Relaxed structures: Fm-3m HfC(100) on Fm-3m Rh(111)

5 cells of HfC(100) on 9 of Rh(111), with [001] along [1-21]; the film is strained by +4.3% and +0.3% in the plane and −0.6% along its normal. The learned potential PET-MAD placed the film on the substrate, for up to three pairs of terminations. DFT then relaxed up to 6 Å on each side of the interface, with the rest of the substrate held and the rest of the film rigid, and the same atoms of each slab alone.

The interface (25 C, 25 Hf and 54 Rh atoms), relaxed in r2SCAN+rVV10:
104
Lattice="0 4.6473 0 -12.074 -2.3237 0 0 0 35.84" pbc="T T F"
Rh -10.73 -1.55 6.754
Rh -12.072 0.774 6.754
Rh -9.389 0.774 6.754
Rh -6.706 0.774 6.754
Rh -4.022 0.774 6.754
Rh -1.339 0.774 6.754
Rh -8.047 3.098 6.754
Rh -5.364 3.098 6.754
Rh -2.681 3.098 6.754
Rh -9.39 -0.777 8.893
Rh -6.707 -0.777 8.893
Rh -10.732 1.547 8.893
Rh -8.049 1.547 8.893
Rh -5.365 1.547 8.893
Rh -2.682 1.547 8.893
Rh 0.001 1.547 8.893
Rh -4.024 3.87 8.893
Rh -1.341 3.87 8.893
Rh -12.068 -2.319 11.056
Rh -10.727 0.005 11.056
Rh -8.043 0.005 11.056
Rh -5.36 0.005 11.056
Rh -2.677 0.005 11.056
Rh -9.385 2.328 11.056
Rh -6.702 2.328 11.056
Rh -4.019 2.328 11.056
Rh -1.336 2.328 11.056
Rh -10.727 -1.544 13.239
Rh -8.035 -1.546 13.25
Rh -9.38 0.777 13.234
Rh -4.016 0.779 13.239
Rh -5.363 3.102 13.234
Rh -6.707 0.779 13.251
Rh -1.334 0.773 13.269
Rh -2.66 3.101 13.258
Rh -0.008 3.102 13.256
Rh -9.348 -0.762 15.383
Rh -3.998 -0.762 15.36
Rh -10.743 1.563 15.362
Rh -5.396 1.562 15.388
Rh -6.712 -0.767 15.473
Rh -2.64 1.539 15.455
Rh -0.026 1.54 15.457
Rh -8.028 1.556 15.47
Rh -1.333 3.884 15.573
Rh -10.698 0.045 17.418
Rh -4.033 2.37 17.417
Rh -5.356 0.034 17.498
Rh -9.377 2.361 17.494
Rh -11.92 -2.275 17.817
Rh -2.812 0.052 17.814
Rh -8.101 0.038 17.931
Rh -6.633 2.365 17.931
Rh -1.33 2.356 17.932
C -3.7 0.047 19.901
C -11.04 2.37 19.902
Hf -11.032 0.047 19.977
C -8.557 0.045 19.968
Hf -6.171 0.046 20
Hf -1.333 0.045 20.035
Hf -8.568 2.37 19.999
C -6.181 2.369 19.969
Hf -3.708 2.371 19.977
C -1.332 2.368 19.999
C -10.988 0.046 22.233
Hf -8.589 0.046 22.224
C -6.142 0.046 22.243
Hf -3.749 0.047 22.232
Hf -10.99 2.37 22.232
C -8.597 2.37 22.243
Hf -6.15 2.369 22.225
C -3.751 2.369 22.234
Hf -1.333 2.369 22.244
C -1.333 0.047 22.268
Hf -10.992 0.046 24.528
C -8.576 0.047 24.528
Hf -6.162 0.046 24.528
C -3.746 0.048 24.528
Hf -1.333 0.046 24.528
C -10.991 2.371 24.528
Hf -8.577 2.369 24.528
C -6.161 2.371 24.528
Hf -3.747 2.369 24.528
C -1.332 2.371 24.528
C -10.994 0.046 26.843
Hf -8.574 0.046 26.797
C -6.165 0.046 26.843
Hf -3.744 0.046 26.797
C -1.335 0.046 26.843
Hf -10.989 2.37 26.797
C -8.579 2.369 26.843
Hf -6.159 2.37 26.797
C -3.75 2.37 26.843
Hf -1.33 2.37 26.797
Hf -10.992 0.046 29.034
Hf -6.163 0.046 29.034
Hf -1.333 0.046 29.034
Hf -8.577 2.369 29.034
Hf -3.748 2.369 29.034
C -8.577 0.046 29.105
C -3.748 0.046 29.105
C -10.992 2.369 29.105
C -6.162 2.369 29.105
C -1.333 2.369 29.105

The strained slab of Fm-3m HfC(100) alone (25 C and 25 Hf atoms), relaxed in r2SCAN+rVV10:
50
Lattice="0 4.6473 0 -12.074 -2.3237 0 0 0 22.4" pbc="T T F"
C -8.578 0.036 6.623
C -3.749 0.036 6.623
C -10.993 2.36 6.623
C -6.164 2.36 6.623
C -1.334 2.36 6.623
Hf -10.992 0.036 6.692
Hf -6.163 0.036 6.692
Hf -1.333 0.036 6.692
Hf -8.577 2.36 6.692
Hf -3.748 2.36 6.692
C -10.992 0.037 8.889
Hf -8.577 0.037 8.92
C -6.163 0.037 8.889
Hf -3.748 0.036 8.92
C -1.333 0.037 8.889
Hf -10.992 2.36 8.92
C -8.578 2.36 8.889
Hf -6.163 2.36 8.92
C -3.748 2.36 8.889
Hf -1.333 2.36 8.92
Hf -10.992 0.036 11.2
C -8.577 0.038 11.2
Hf -6.163 0.036 11.2
C -3.747 0.038 11.2
Hf -1.333 0.036 11.2
C -10.992 2.361 11.2
Hf -8.578 2.36 11.2
C -6.162 2.361 11.2
Hf -3.748 2.36 11.2
C -1.332 2.361 11.2
C -10.995 0.036 13.515
Hf -8.575 0.037 13.469
C -6.165 0.036 13.515
Hf -3.745 0.037 13.469
C -1.336 0.036 13.515
Hf -10.99 2.36 13.469
C -8.58 2.36 13.515
Hf -6.16 2.36 13.469
C -3.751 2.36 13.515
Hf -1.33 2.36 13.469
Hf -10.993 0.036 15.706
Hf -6.163 0.036 15.706
Hf -1.334 0.036 15.706
Hf -8.578 2.36 15.706
Hf -3.748 2.36 15.706
C -8.578 0.036 15.778
C -3.748 0.036 15.778
C -10.993 2.359 15.778
C -6.163 2.36 15.778
C -1.333 2.36 15.778
